Relaxed structures from a DFT study of interstitial As in GeSi3 (P-4m2)

They can include metastable forms and reference structures, such as a clean host or a free molecule. Learned potentials proposed many of the starting structures, and made any amorphous part.

A periodic cell (AsGe24Si72, charge +1), relaxed in r2SCAN:
97
Lattice="7.7711 0 -10.9852 3.8855 11.6566 -5.4926 7.7711 3.8855 10.9852" pbc="T T T"
Si 9.705 5.814 -13.704
Si 9.711 7.763 -12.369
Si 9.719 11.636 -12.377
Si 13.599 11.644 -12.372
Ge 7.768 7.804 -10.976
Ge 11.66 7.77 -10.979
Ge 7.77 11.64 -10.984
Ge 11.658 11.655 -10.974
Ge 7.767 4.013 -10.939
Si 11.661 5.832 -9.575
Si 7.782 9.725 -9.571
Si 11.663 9.711 -9.578
Si 15.542 13.598 -9.567
Si 7.773 2.098 -9.475
Si 7.779 5.918 -9.541
Si 9.746 1.933 -8.21
Si 5.83 5.827 -8.234
Si 9.727 5.836 -8.223
Si 9.718 9.716 -8.24
Si 13.603 9.718 -8.237
Si 13.608 13.6 -8.227
Si 5.976 11.732 -7.007
Si 5.85 3.884 -6.903
Si 9.718 3.888 -6.881
Si 5.815 7.727 -6.851
Si 9.712 7.782 -6.898
Si 13.599 7.776 -6.902
Si 9.714 11.655 -6.901
Si 13.594 11.656 -6.892
Ge 7.777 3.878 -5.481
Ge 11.667 3.884 -5.484
Ge 7.778 7.756 -5.486
Ge 11.65 7.805 -5.513
Ge 15.537 11.639 -5.49
Ge 7.791 11.662 -5.452
Ge 11.652 11.661 -5.485
Ge 3.884 7.544 -5.4
Si 3.935 1.929 -4.127
Si 7.785 1.938 -4.077
Si 7.77 5.817 -4.079
Si 11.616 5.863 -4.135
Si 7.773 9.695 -4.085
Si 11.657 9.723 -4.084
Si 15.543 9.708 -4.075
Si 11.663 13.597 -4.08
Si 15.542 13.577 -4.087
Si 3.89 5.656 -4.017
Si 3.886 9.497 -3.966
Si 13.563 5.921 -2.827
Si 5.842 1.942 -2.743
Si 5.844 5.803 -2.717
Si 9.712 5.835 -2.744
Si 5.857 9.693 -2.718
Si 9.715 9.718 -2.743
Si 13.598 9.732 -2.74
Si 13.602 13.602 -2.741
Si 17.459 13.578 -2.724
Si 13.449 3.974 -1.515
Si 1.939 3.896 -1.372
Si 5.852 3.871 -1.384
Si 9.72 3.89 -1.403
Si 5.841 7.754 -1.382
Si 9.709 7.774 -1.402
Si 13.599 7.805 -1.39
Si 9.714 11.659 -1.403
Si 13.605 11.668 -1.397
As 15.539 4.962 -0.616
Ge 3.899 3.896 0.003
Ge 7.788 3.881 0.02
Ge 11.642 3.891 0.045
Ge 7.78 7.76 0.018
Ge 11.651 7.785 -0.001
Ge 7.78 11.657 0.007
Ge 11.657 11.655 -0.005
Si 3.894 1.961 1.412
Si 7.777 5.821 1.418
Si 11.647 5.85 1.411
Si 7.768 9.712 1.404
Si 11.661 9.719 1.407
Si 11.662 13.598 1.388
Si 9.713 9.698 2.738
Si 5.834 1.946 2.753
Si 5.83 5.829 2.751
Si 9.713 5.827 2.759
Si 13.573 5.808 2.768
Si 9.748 13.565 2.774
Si 13.584 13.563 2.765
Si 5.83 3.888 4.091
Si 9.719 3.884 4.092
Si 9.715 7.768 4.09
Si 9.725 11.602 4.123
Ge 11.647 14.122 4.76
Ge 7.773 3.886 5.485
Ge 11.675 7.716 5.46
Ge 7.769 7.783 5.486
Si 7.775 5.835 6.869
Si 9.756 5.908 8.161

A periodic cell (AsGe24Si72, atomic moments summing to 0.4 μB), relaxed in r2SCAN:
97
Lattice="7.7711 0 -10.9852 3.8855 11.6566 -5.4926 7.7711 3.8855 10.9852" pbc="T T T"
Si 9.72 8.063 -12.463
Si 13.602 11.634 -12.352
Si 9.691 11.744 -12.33
As 9.805 5.378 -12.033
Ge 7.795 7.798 -11.016
Ge 11.645 7.804 -11.002
Ge 7.757 11.65 -10.962
Ge 11.654 11.654 -10.961
Si 7.8 5.817 -9.62
Si 11.645 5.816 -9.61
Si 7.771 9.712 -9.572
Si 11.661 9.716 -9.556
Si 15.538 13.601 -9.578
Si 7.705 1.833 -9.44
Si 9.709 1.912 -8.187
Si 5.769 1.974 -8.156
Si 5.861 5.832 -8.245
Si 9.72 5.816 -8.245
Si 5.839 9.67 -8.245
Si 9.712 9.704 -8.225
Si 13.603 9.716 -8.219
Si 5.828 3.928 -6.88
Si 9.707 3.882 -6.887
Si 5.862 7.764 -6.924
Si 9.719 7.755 -6.89
Si 13.604 7.767 -6.883
Si 5.838 11.576 -6.899
Si 9.719 11.641 -6.878
Si 13.576 11.687 -6.921
Ge 3.927 7.816 -5.552
Ge 3.879 3.896 -5.485
Ge 7.764 3.888 -5.484
Ge 11.652 3.882 -5.491
Ge 7.775 7.753 -5.485
Ge 11.661 7.766 -5.482
Ge 7.777 11.621 -5.478
Ge 11.664 11.649 -5.476
Ge 15.513 11.716 -5.541
Si 3.939 5.891 -4.171
Si 15.488 9.772 -4.168
Si 3.906 1.945 -4.09
Si 7.768 1.948 -4.091
Si 7.753 5.819 -4.072
Si 11.648 5.82 -4.085
Si 3.903 9.73 -4.103
Si 7.788 9.687 -4.078
Si 11.672 9.702 -4.069
Si 11.654 13.59 -4.076
Si 15.533 13.641 -4.101
Si 17.489 10.23 -3.09
Si 9.701 1.968 -2.755
Si 17.488 13.823 -2.795
Si 5.836 1.924 -2.737
Si 5.803 5.829 -2.724
Si 9.702 5.832 -2.743
Si 13.592 5.816 -2.747
Si 5.838 9.715 -2.745
Si 9.727 9.7 -2.725
Si 13.622 9.715 -2.724
Si 9.767 13.539 -2.658
Si 13.602 13.609 -2.745
Si 5.806 3.859 -1.399
Si 9.696 3.899 -1.4
Si 13.597 3.884 -1.395
Si 13.611 7.747 -1.4
Si 5.827 7.78 -1.397
Si 9.715 7.761 -1.386
Si 13.606 11.668 -1.399
Si 9.746 11.611 -1.34
Si 1.924 3.13 -0.978
Ge 0.007 0.002 -0.002
Ge 7.752 3.882 0.01
Ge 11.641 3.911 -0.01
Ge 7.767 7.769 0.013
Ge 11.665 7.778 0.01
Ge 7.778 11.642 0.029
Ge 11.688 11.636 0.035
Ge 3.997 3.714 0.167
Ge 15.428 7.612 0.159
Si 7.759 5.825 1.413
Si 11.651 5.836 1.414
Si 7.774 9.704 1.427
Si 11.68 9.705 1.431
Si 11.661 13.594 1.41
Si 3.942 1.805 1.546
Si 5.815 5.83 2.749
Si 9.706 5.83 2.748
Si 9.713 13.606 2.745
Si 9.723 9.713 2.756
Si 5.822 3.878 4.091
Si 9.714 3.89 4.095
Si 9.716 7.771 4.093
Si 9.718 11.666 4.081
Ge 7.763 3.876 5.485
Ge 7.781 7.774 5.499
Si 7.751 5.817 6.885
Si 9.714 5.668 8.167

A periodic cell (AsGe12Si36, charge -1), relaxed in r2SCAN:
49
Lattice="-3.8855 -7.7711 -5.4926 3.8855 -7.7711 5.4926 -7.7711 3.8855 5.4926" pbc="T T T"
Si -5.813 -5.871 -2.652
Si -1.958 -5.799 -2.737
Si -1.841 -11.648 -1.595
Si -5.847 -3.829 -1.455
Si -5.82 -7.828 -1.382
Si -1.93 -7.758 -1.417
Si -1.971 -3.856 -1.397
Ge -0.014 -15.503 0.008
Ge -7.771 -7.771 0.006
Ge -3.879 -7.8 -0.027
Ge -7.753 -3.862 -0.011
Ge -3.929 -3.904 0.006
Ge -0.025 -3.877 0.011
Ge -0.088 -11.59 0.067
As -3.083 -11.447 1.344
Si -3.923 -5.871 1.34
Si -0.036 -13.578 1.426
Si -0.041 -9.63 1.447
Si -7.757 -5.804 1.374
Si -0.005 -5.823 1.395
Si -3.903 -1.997 1.401
Si -7.779 -1.929 1.412
Si -0.014 -1.916 1.384
Si -3.905 -9.367 1.717
Si -9.705 -5.77 2.693
Si -5.831 -5.82 2.745
Si -1.986 -5.844 2.687
Si -1.959 -1.931 2.725
Si 1.92 -9.666 2.771
Si -5.908 -9.631 2.844
Si -5.829 -1.93 2.757
Si -1.877 -9.505 2.912
Si -1.996 -3.895 3.966
Si -5.831 -11.617 4.107
Si 1.925 -7.721 4.1
Si -5.806 -3.875 4.08
Si -5.846 0.003 4.107
Si -5.895 -7.701 4.169
Si -1.894 -7.629 4.211
Ge 0.024 -4.755 4.748
Ge -3.904 -7.741 5.528
Ge -7.751 -3.865 5.481
Ge -3.836 -3.908 5.468
Ge 0.026 -7.79 5.587
Si -3.844 -1.976 6.837
Si -3.904 -5.81 6.925
Si -0.01 -5.913 7.059
Si -5.766 -1.965 8.152
Si -1.979 -5.813 8.3

A periodic cell (AsGe24Si72, charge -1), relaxed in r2SCAN:
97
Lattice="7.7711 0 -10.9852 3.8855 11.6566 -5.4926 7.7711 3.8855 10.9852" pbc="T T T"
Si 9.71 5.847 -13.706
Si 9.724 9.722 -13.73
Si 9.7 7.802 -12.388
Si 9.696 11.664 -12.376
Si 13.599 11.673 -12.371
Ge 7.785 0.01 -10.957
Ge 7.769 7.775 -10.97
Ge 11.642 7.807 -11.005
Ge 11.649 11.672 -10.98
Ge 7.775 3.909 -10.948
Si 7.771 1.96 -9.554
Si 11.652 5.905 -9.567
Si 7.743 9.714 -9.559
Si 11.651 9.734 -9.574
Si 15.545 13.611 -9.566
Si 7.767 5.85 -9.541
Si 5.829 1.947 -8.222
Si 9.718 1.954 -8.224
Si 5.83 5.819 -8.201
Si 9.72 5.846 -8.211
Si 9.701 9.72 -8.239
Si 13.602 9.73 -8.236
Si 5.877 9.627 -8.106
Si 5.831 3.884 -6.873
Si 9.723 3.901 -6.868
Si 9.713 7.791 -6.87
Si 13.597 7.811 -6.866
Si 5.829 11.657 -6.876
Si 9.707 11.662 -6.892
Si 13.615 11.67 -6.896
Si 5.885 7.711 -6.793
Ge 3.89 3.892 -5.465
Ge 7.775 3.891 -5.472
Ge 11.666 3.912 -5.46
Ge 3.899 7.769 -5.463
Ge 11.653 7.801 -5.47
Ge 7.759 11.646 -5.497
Ge 15.586 11.608 -5.536
Ge 11.661 11.671 -5.502
Ge 7.814 7.75 -5.412
Si 15.624 13.54 -4.164
Si 3.844 1.958 -4.061
Si 7.767 1.954 -4.066
Si 3.878 5.837 -4.057
Si 11.645 5.864 -4.062
Si 3.896 9.724 -4.067
Si 7.791 9.733 -4.058
Si 11.665 9.747 -4.068
Si 15.549 9.72 -4.072
Si 11.663 13.607 -4.085
Si 7.79 5.815 -4.029
Si 13.706 13.53 -2.88
Si 5.81 1.95 -2.739
Si 9.716 1.961 -2.733
Si 5.826 5.832 -2.725
Si 9.724 5.832 -2.7
Si 5.841 9.728 -2.736
Si 9.729 9.742 -2.716
Si 13.612 9.736 -2.731
Si 1.971 2.042 -2.603
Si 13.518 5.875 -2.644
Si 5.826 3.897 -1.382
Si 9.728 3.896 -1.371
Si 13.604 3.907 -1.361
Si 5.829 7.79 -1.397
Si 9.728 7.798 -1.381
Si 13.588 7.83 -1.357
Si 9.712 11.709 -1.399
Si 13.614 11.69 -1.406
Si 1.987 3.973 -1.301
Ge 7.773 3.891 0.01
Ge 11.669 3.887 0.024
Ge 7.771 7.79 0.003
Ge 11.664 7.809 0.023
Ge 7.778 11.666 0.011
Ge 11.661 11.726 0.01
Ge 3.919 3.937 0.065
Si 3.854 1.932 1.37
Si 7.767 5.853 1.405
Si 11.681 5.867 1.393
Si 7.781 9.728 1.42
Si 11.663 9.735 1.443
Si 11.667 13.526 1.634
Si 5.772 1.95 2.69
Si 5.807 5.918 2.728
Si 9.74 5.883 2.696
Si 9.726 9.694 2.757
Si 9.671 13.598 2.819
Si 9.856 3.856 3.814
Si 5.678 3.949 3.941
Si 9.723 7.769 4.115
Si 9.746 11.628 4.086
Ge 7.737 3.037 4.535
Ge 11.601 3.889 5.49
Ge 7.772 7.763 5.507
As 8.601 4.009 6.563
Si 7.723 6.039 7.166

A periodic cell (AsGe12Si36, charge -1), relaxed in r2SCAN:
49
Lattice="-3.8855 -7.7711 -5.4926 3.8855 -7.7711 5.4926 -7.7711 3.8855 5.4926" pbc="T T T"
Si -5.906 -5.833 -2.898
Si -1.791 -7.817 -1.806
Si -5.938 -7.845 -1.703
Si -1.966 -11.658 -1.466
Si -1.957 -3.949 -1.491
Si -5.797 -4.015 -1.409
As -3.866 -7.044 -1.103
Ge -7.766 -3.905 -0.06
Ge -3.89 -11.557 -0.038
Ge -0.177 -7.769 0.01
Ge -3.874 -4.018 -0.01
Ge -3.037 -7.794 1.033
Si -7.697 -1.899 1.243
Si -0.019 -13.618 1.319
Si -7.731 -5.868 1.297
Si -3.921 -1.998 1.282
Si -0.029 -2.011 1.295
Si -0.07 -9.75 1.369
Si -0.059 -5.798 1.368
Si -3.919 -9.877 1.599
Si -3.897 -5.699 1.703
Si -9.629 -1.908 2.521
Si -9.693 -5.944 2.559
Si -1.98 -2.04 2.605
Si 1.899 -9.753 2.693
Si 1.896 -5.836 2.702
Si -5.821 -1.965 2.676
Si -5.903 -9.753 2.774
Si -1.93 -9.837 2.818
Si -5.915 -5.785 2.805
Si -1.887 -5.701 2.842
Si -5.851 -7.773 4.049
Si -1.924 -7.764 3.974
Si 1.91 -7.8 4.024
Si -5.789 -0.014 3.998
Si -5.868 -11.694 4.072
Si -5.941 -3.847 4.107
Si -1.948 -3.789 4.128
Ge -7.798 -7.781 5.436
Ge -0.034 -7.779 5.439
Ge -3.852 -7.732 5.375
Ge -7.761 -0.04 5.38
Ge -3.815 -0.04 5.409
Ge 3.844 -7.812 5.452
Ge -3.948 -3.874 5.466
Si -0.06 -5.776 6.749
Si -3.916 -5.836 6.842
Si -3.919 -1.947 6.864
Si -1.954 -5.824 8.166

A periodic cell (AsGe24Si72, charge +1), relaxed in r2SCAN:
97
Lattice="7.7711 0 -10.9852 3.8855 11.6566 -5.4926 7.7711 3.8855 10.9852" pbc="T T T"
Ge 11.652 11.655 -16.441
Si 9.714 5.832 -13.727
Si 9.711 7.773 -12.386
Si 9.722 11.653 -12.397
Si 13.595 11.657 -12.39
Ge 11.651 7.776 -10.987
Ge 11.656 11.658 -10.989
Si 7.771 1.957 -9.571
Si 7.771 5.815 -9.585
Si 11.647 5.842 -9.585
Si 7.81 9.725 -9.628
Si 11.654 9.723 -9.587
Si 15.514 13.611 -9.621
Si 5.828 1.934 -8.238
Si 9.715 1.945 -8.233
Si 9.707 5.829 -8.244
Si 9.719 9.713 -8.233
Si 13.591 9.717 -8.245
Si 13.592 13.598 -8.23
Si 6.01 9.779 -8.126
Si 5.824 3.867 -6.888
Si 9.698 3.893 -6.9
Si 5.747 7.726 -6.946
Si 9.694 7.77 -6.897
Si 13.586 7.787 -6.897
Si 9.716 11.663 -6.892
Si 13.598 11.657 -6.895
Si 5.851 11.737 -6.82
Ge 3.899 0.021 -5.506
Ge 7.763 3.881 -5.494
Ge 11.638 3.908 -5.501
Ge 3.872 7.762 -5.456
Ge 7.74 7.763 -5.519
Ge 11.643 7.771 -5.501
Ge 7.808 11.678 -5.453
Ge 11.655 11.653 -5.496
Ge 15.54 11.661 -5.501
Si 7.77 1.944 -4.091
Si 3.888 1.954 -4.087
Si 3.884 5.818 -4.071
Si 7.755 5.827 -4.099
Si 11.648 5.842 -4.087
Si 3.884 9.713 -4.066
Si 7.762 9.706 -4.098
Si 11.65 9.714 -4.095
Si 15.549 9.748 -4.078
Si 11.653 13.602 -4.097
Si 15.542 13.582 -4.085
Si 9.697 5.816 -2.763
Si 13.603 5.834 -2.772
Si 9.706 9.698 -2.758
Si 13.597 9.704 -2.761
Si 13.596 13.576 -2.765
Si 5.831 1.942 -2.746
Si 5.828 5.82 -2.743
Si 5.833 9.708 -2.745
Si 9.723 13.595 -2.742
Si 17.476 13.589 -2.744
Si 1.946 3.896 -1.4
Si 5.821 3.884 -1.399
Si 9.702 3.888 -1.4
Si 5.819 7.768 -1.406
Si 9.7 7.752 -1.421
Si 13.604 7.761 -1.421
Si 9.686 11.647 -1.413
Si 13.62 11.649 -1.42
Si 13.564 3.952 -1.329
Ge 11.652 7.639 -0.055
Ge 11.658 11.496 -0.082
Ge 3.886 3.89 0.006
Ge 7.759 3.886 -0.003
Ge 11.61 3.87 0.039
Ge 7.764 7.766 -0.016
Ge 15.541 7.763 -0.013
Ge 7.763 11.643 -0.001
Ge 15.54 11.639 -0.002
Si 11.652 9.547 1.332
Si 3.892 1.963 1.426
Si 7.764 5.835 1.397
Si 11.65 5.796 1.427
Si 7.762 9.7 1.398
As 11.671 14.655 2.001
Si 11.679 12.256 2.167
Si 5.821 5.845 2.734
Si 9.707 5.837 2.736
Si 13.585 9.648 2.705
Si 9.723 9.655 2.699
Si 9.546 13.641 2.869
Si 9.764 3.875 4.04
Si 5.784 3.894 4.06
Si 9.71 7.768 4.091
Si 9.743 11.603 4.067
Ge 7.782 4.096 5.319
Ge 11.651 7.773 5.49
Ge 7.761 7.858 5.471
Si 7.776 5.947 6.865
Si 9.715 5.855 8.227

A periodic cell (AsGe24Si72, charge +1), relaxed in r2SCAN:
97
Lattice="7.7711 0 -10.9852 3.8855 11.6566 -5.4926 7.7711 3.8855 10.9852" pbc="T T T"
Si 9.722 7.914 -12.423
Si 9.71 11.692 -12.359
Si 13.602 11.652 -12.375
As 9.732 4.953 -11.777
Ge 11.659 7.81 -10.996
Ge 11.661 11.663 -10.979
Si 7.767 1.874 -9.568
Si 7.774 9.701 -9.588
Si 11.67 9.731 -9.571
Si 15.536 13.602 -9.584
Si 7.737 5.906 -9.511
Si 11.687 5.929 -9.504
Si 9.699 1.935 -8.219
Si 9.713 5.826 -8.213
Si 9.719 9.702 -8.249
Si 13.61 9.715 -8.225
Si 5.827 11.474 -6.958
Si 5.825 3.87 -6.882
Si 9.712 3.881 -6.882
Si 5.82 7.731 -6.864
Si 9.718 7.779 -6.884
Si 13.619 7.791 -6.857
Si 9.717 11.64 -6.899
Si 13.594 11.668 -6.894
Ge 7.767 3.88 -5.49
Ge 11.66 3.881 -5.497
Ge 7.775 7.766 -5.489
Ge 11.661 7.773 -5.484
Ge 7.762 11.591 -5.53
Ge 11.652 11.658 -5.497
Ge 15.538 11.676 -5.498
Si 3.899 1.931 -4.095
Si 7.776 1.948 -4.088
Si 3.923 5.828 -4.124
Si 7.785 5.829 -4.096
Si 11.655 5.827 -4.093
Si 3.885 9.716 -4.081
Si 7.777 9.697 -4.075
Si 11.65 9.723 -4.093
Si 15.523 9.733 -4.103
Si 11.638 13.596 -4.089
Si 15.531 13.62 -4.088
Si 17.504 9.934 -2.879
Si 5.831 1.92 -2.754
Si 13.595 5.804 -2.751
Si 5.843 5.851 -2.763
Si 13.592 9.736 -2.755
Si 9.69 13.577 -2.766
Si 13.587 13.598 -2.755
Si 17.476 13.701 -2.764
Si 9.713 1.945 -2.746
Si 9.718 5.826 -2.747
Si 5.829 9.716 -2.747
Si 9.718 9.706 -2.742
Si 5.884 3.893 -1.465
Si 13.563 7.774 -1.454
Si 9.715 3.89 -1.406
Si 13.59 3.869 -1.404
Si 5.835 7.782 -1.398
Si 9.715 7.768 -1.4
Si 9.704 11.649 -1.404
Si 13.589 11.668 -1.399
Si 1.967 2.592 -0.645
Ge 7.781 3.887 0.011
Ge 11.649 3.891 -0.002
Ge 7.776 7.773 0.005
Ge 11.653 7.768 0.013
Ge 11.642 11.641 -0.009
Ge 7.772 11.654 0.005
Ge 15.549 11.669 -0.028
Ge 15.53 15.527 -0.002
Ge 4.138 3.951 0.145
Ge 15.313 7.795 0.164
Si 3.819 1.892 1.361
Si 7.772 5.839 1.411
Si 11.652 5.828 1.411
Si 7.769 9.717 1.408
Si 11.65 9.717 1.411
Si 11.644 13.578 1.391
Si 9.711 5.822 2.748
Si 9.706 9.71 2.748
Si 13.592 13.461 2.704
Si 9.707 13.589 2.735
Si 13.578 5.825 2.765
Si 5.867 5.853 2.795
Si 13.558 9.698 2.791
Si 5.82 3.871 4.079
Si 9.705 3.88 4.088
Si 9.711 7.77 4.089
Si 9.708 11.658 4.089
Ge 7.763 3.867 5.483
Ge 7.793 7.769 5.517
Ge 11.647 7.752 5.49
Ge 11.647 11.669 5.49
Ge 11.666 15.492 5.455
Si 7.756 5.812 6.896
Si 9.719 5.629 8.177

A periodic cell (AsGe12Si36, charge +1), relaxed in r2SCAN:
49
Lattice="-3.8855 -7.7711 -5.4926 3.8855 -7.7711 5.4926 -7.7711 3.8855 5.4926" pbc="T T T"
Si -1.955 -9.745 -2.749
Si -5.874 -5.831 -2.74
Si -1.973 -5.837 -2.746
Si -5.829 -7.796 -1.438
Si -1.94 -7.789 -1.428
Si -5.875 -3.89 -1.403
Si -2.009 -11.639 -1.337
Si -2.01 -3.947 -1.345
Ge -0.05 -11.652 0.046
Ge -3.891 -7.794 -0.034
Ge -0.025 -7.808 0.023
Ge -7.809 -3.919 0.008
Ge -3.953 -3.923 0.025
Ge -0.029 -3.916 0.011
Si 0.054 -1.918 1.312
Si -0.036 -13.609 1.411
Si -3.935 -9.672 1.423
Si -0.06 -9.728 1.443
Si -7.813 -5.908 1.359
Si -3.925 -5.871 1.375
Si -0.003 -5.857 1.381
Si -3.917 -1.956 1.368
Si -7.833 -1.94 1.357
Si -1.893 -1.853 2.578
Si -5.869 -5.906 2.687
Si -1.956 -5.884 2.665
Si -5.881 -1.938 2.68
Si -2.003 -9.692 2.777
Si 1.801 -9.762 2.886
Si -5.771 -9.581 2.893
Si 1.833 -5.818 2.853
Si -1.742 -3.83 3.786
Si -6.031 -3.918 3.915
Si -5.833 -11.649 4.069
Si 1.904 -7.779 4.14
Si -1.976 -7.74 4.105
Si -5.842 -7.672 4.2
Si -5.819 -0.156 4.18
Ge -3.868 -3.765 4.72
Ge -7.761 -11.629 5.459
Ge -0.048 -7.766 5.511
Ge -3.895 -7.709 5.534
Ge -0.091 -3.871 5.55
Ge -3.858 -0.143 5.498
Si -0.066 -5.852 6.923
As -3.061 -3.992 6.886
Si -3.918 -1.836 7.199
Si -3.961 -6.093 7.272
Si -1.896 -5.978 8.421

A periodic cell (AsGe24Si72, charge +1), relaxed in r2SCAN:
97
Lattice="7.7711 0 -10.9852 3.8855 11.6566 -5.4926 7.7711 3.8855 10.9852" pbc="T T T"
Si 9.942 7.802 -12.712
Si 9.742 11.642 -12.39
Si 13.604 11.642 -12.371
Ge 7.785 0.05 -10.989
Ge 11.622 7.764 -10.971
Ge 11.666 11.652 -10.967
As 8.611 7.7 -9.671
Si 7.776 1.959 -9.554
Si 11.626 5.804 -9.562
Si 11.631 9.719 -9.563
Si 15.557 13.565 -9.525
Si 7.707 5.592 -9.287
Si 7.735 9.866 -9.342
Si 5.824 1.933 -8.23
Si 9.718 1.93 -8.204
Si 13.583 9.709 -8.232
Si 13.592 13.592 -8.223
Si 9.767 5.706 -8.092
Si 9.764 9.803 -8.109
Si 5.832 7.766 -6.856
Si 9.72 7.759 -6.859
Si 13.586 7.761 -6.898
Si 5.829 11.7 -6.862
Si 13.593 11.651 -6.887
Si 5.812 3.828 -6.841
Si 9.763 3.794 -6.773
Si 9.755 11.724 -6.795
Ge 7.769 3.866 -5.454
Ge 11.661 7.745 -5.474
Ge 3.893 7.762 -5.472
Ge 7.78 7.765 -5.463
Ge 7.774 11.666 -5.459
Ge 15.543 11.651 -5.502
Ge 11.702 3.846 -5.408
Ge 11.695 11.674 -5.433
Si 3.885 1.901 -4.063
Si 7.759 1.928 -4.061
Si 3.934 5.779 -4.126
Si 7.769 5.819 -4.072
Si 11.664 5.818 -4.058
Si 7.776 9.714 -4.072
Si 11.629 9.691 -4.097
Si 15.54 9.699 -4.123
Si 3.956 9.757 -4.144
Si 11.631 13.643 -4.099
Si 15.544 13.608 -4.127
Si 17.547 13.693 -2.884
Si 13.582 9.662 -2.802
Si 13.578 13.665 -2.808
Si 5.825 1.942 -2.717
Si 1.941 1.95 -2.737
Si 5.83 5.834 -2.732
Si 9.711 5.828 -2.738
Si 13.61 5.828 -2.731
Si 5.841 9.708 -2.727
Si 9.712 9.708 -2.724
Si 9.712 13.601 -2.723
Si 13.385 11.667 -1.575
Si 1.961 3.9 -1.391
Si 5.817 3.897 -1.405
Si 9.704 3.887 -1.406
Si 13.607 3.888 -1.392
Si 5.822 7.769 -1.383
Si 9.707 7.764 -1.39
Si 13.589 7.773 -1.39
Si 9.707 11.653 -1.383
Ge 15.569 11.741 -0.836
Ge 3.894 3.876 0.017
Ge 7.756 3.908 -0.015
Ge 11.648 3.898 -0.016
Ge 7.768 7.772 0.014
Ge 11.648 7.757 0.007
Ge 15.541 7.786 -0.001
Ge 7.769 11.65 0.026
Ge 15.55 15.504 -0.02
Ge 11.634 11.65 0.057
Si 3.88 1.943 1.433
Si 7.76 5.828 1.409
Si 11.654 5.818 1.411
Si 7.76 9.706 1.422
Si 11.635 9.681 1.42
Si 11.642 13.617 1.417
Si 5.814 5.821 2.748
Si 9.709 5.82 2.747
Si 9.701 9.708 2.763
Si 9.724 13.584 2.784
Si 13.517 13.624 2.833
Si 13.492 9.665 2.861
Si 5.818 3.885 4.106
Si 9.705 3.886 4.1
Si 9.713 7.755 4.092
Si 9.729 11.644 4.112
Ge 7.765 3.891 5.498
Ge 11.648 7.704 5.502
Ge 7.762 7.751 5.477
Si 7.773 5.829 6.904
Si 9.75 9.643 8.137

A periodic cell (AsGe24Si72, atomic moments summing to 0.4 μB), relaxed in r2SCAN:
97
Lattice="7.7711 0 -10.9852 3.8855 11.6566 -5.4926 7.7711 3.8855 10.9852" pbc="T T T"
Si 9.71 5.818 -13.711
Si 9.693 9.7 -13.678
Si 9.714 7.757 -12.363
Si 13.591 11.638 -12.38
Si 9.714 11.658 -12.36
Ge 11.66 7.769 -10.971
Ge 11.659 11.654 -10.971
Ge 7.779 4.074 -10.92
Si 11.665 5.836 -9.563
Si 7.785 9.729 -9.604
Si 11.66 9.717 -9.567
Si 15.518 13.575 -9.613
Si 7.778 5.97 -9.518
Si 7.787 2.16 -9.429
Si 5.839 9.688 -8.254
Si 5.81 1.945 -8.197
Si 9.756 1.948 -8.189
Si 5.827 5.849 -8.22
Si 9.73 5.85 -8.213
Si 9.706 9.72 -8.244
Si 13.607 9.71 -8.237
Si 13.604 13.59 -8.236
Si 5.898 11.674 -6.961
Si 5.84 3.911 -6.881
Si 9.725 3.907 -6.865
Si 5.806 7.768 -6.851
Si 9.712 7.797 -6.883
Si 13.607 7.776 -6.888
Si 9.693 11.658 -6.885
Si 13.599 11.654 -6.886
Ge 3.884 0.002 -5.489
Ge 3.9 3.852 -5.515
Ge 7.776 3.891 -5.475
Ge 11.664 3.896 -5.474
Ge 7.768 7.762 -5.485
Ge 11.655 7.794 -5.506
Ge 15.544 11.648 -5.483
Ge 7.753 11.655 -5.452
Ge 11.647 11.659 -5.49
Ge 3.881 7.589 -5.413
Si 3.916 1.948 -4.117
Si 7.775 1.946 -4.075
Si 7.781 5.833 -4.067
Si 11.646 5.866 -4.104
Si 7.769 9.701 -4.074
Si 11.657 9.723 -4.084
Si 15.545 9.713 -4.076
Si 11.668 13.601 -4.079
Si 15.554 13.591 -4.072
Si 3.895 5.696 -4.028
Si 3.88 9.52 -3.937
Si 1.983 1.989 -2.78
Si 13.586 5.871 -2.771
Si 5.831 1.939 -2.742
Si 5.845 5.799 -2.718
Si 9.727 5.831 -2.734
Si 5.851 9.679 -2.708
Si 9.718 9.704 -2.739
Si 13.599 9.722 -2.744
Si 9.729 13.598 -2.734
Si 13.607 13.595 -2.738
Si 13.518 3.875 -1.485
Si 1.935 3.911 -1.367
Si 5.842 3.871 -1.374
Si 9.745 3.883 -1.395
Si 5.843 7.747 -1.368
Si 9.725 7.77 -1.382
Si 13.618 7.801 -1.379
Si 9.713 11.65 -1.399
Si 13.601 11.659 -1.395
As 15.537 5.114 -0.557
Ge 3.888 3.893 0.015
Ge 7.797 3.878 0.009
Ge 11.677 3.884 0.038
Ge 7.786 7.755 0.022
Ge 11.672 7.783 0.008
Ge 7.761 11.632 -0.017
Ge 11.657 11.653 0
Ge 15.549 11.691 -0.013
Si 3.898 1.957 1.423
Si 7.785 5.82 1.42
Si 11.666 5.846 1.414
Si 7.777 9.712 1.41
Si 11.659 9.723 1.419
Si 11.654 13.602 1.396
Si 9.69 13.552 2.712
Si 5.838 5.826 2.757
Si 9.724 5.821 2.759
Si 9.714 9.707 2.755
Si 5.827 3.889 4.104
Si 9.723 3.885 4.098
Si 9.719 7.768 4.096
Si 9.724 11.633 4.119
Ge 11.632 14.252 4.874
Ge 7.777 3.887 5.49
Ge 7.778 7.771 5.495
Si 7.782 5.837 6.894
